Relaxed structures from a DFT study of the gas-phase insertion Si(CH3)3(N(CH3)2) + SiCl2 → CH3N(CH3)Si(CH3)2SiCl2CH3

They can include metastable forms and fragments. Learned potentials proposed many of the starting structures.

A free molecule (5 C, 2 Cl, 15 H, 1 N and 2 Si atoms, singlet), relaxed in ωB97X-D3(BJ):
25
pbc="F F F"
C -2.04 -0.269 -1.622
H -1.298 -0.337 -2.43
H -2.932 0.242 -2.028
H -2.336 -1.3 -1.347
N -1.506 0.472 -0.492
C -2.466 0.605 0.591
H -2.037 1.18 1.424
H -2.788 -0.376 0.991
H -3.367 1.141 0.242
Si 0.188 0.521 -0.178
C 0.595 1.907 1.008
H 1.689 1.992 1.115
H 0.212 2.87 0.634
H 0.179 1.732 2.012
C 1.143 0.7 -1.774
H 0.789 1.57 -2.35
H 1.064 -0.194 -2.411
H 2.211 0.852 -1.548
Si 0.87 -1.474 0.821
C 2.661 -1.742 1.237
H 2.809 -2.731 1.697
H 3.006 -0.971 1.944
H 3.275 -1.683 0.325
Cl -0.21 -1.693 2.576
Cl 0.292 -3.015 -0.438

The reactants' complex (5 C, 2 Cl, 15 H, 1 N and 2 Si atoms, singlet), relaxed in ωB97X-D3(BJ):
25
pbc="F F F"
C 1.408 -1.401 -0.321
H 1.787 -1.117 -1.313
H 1.437 -2.494 -0.241
H 2.054 -0.961 0.455
N 0.006 -0.931 -0.17
C -0.612 -1.597 1.003
H 0.046 -1.507 1.881
H -1.583 -1.139 1.224
H -0.773 -2.659 0.771
Si 0.015 0.894 0.04
C -1.693 1.582 -0.186
H -2.051 1.472 -1.219
H -2.432 1.114 0.478
H -1.649 2.658 0.052
C 0.612 1.245 1.774
H 1.575 0.766 2.006
H 0.756 2.333 1.874
H -0.12 0.939 2.536
C 1.195 1.609 -1.208
H 0.951 1.273 -2.227
H 1.102 2.707 -1.182
H 2.245 1.359 -0.994
Cl -2.889 -1.399 -1.19
Si -0.898 -1.324 -1.963
Cl -0.489 -3.424 -1.882
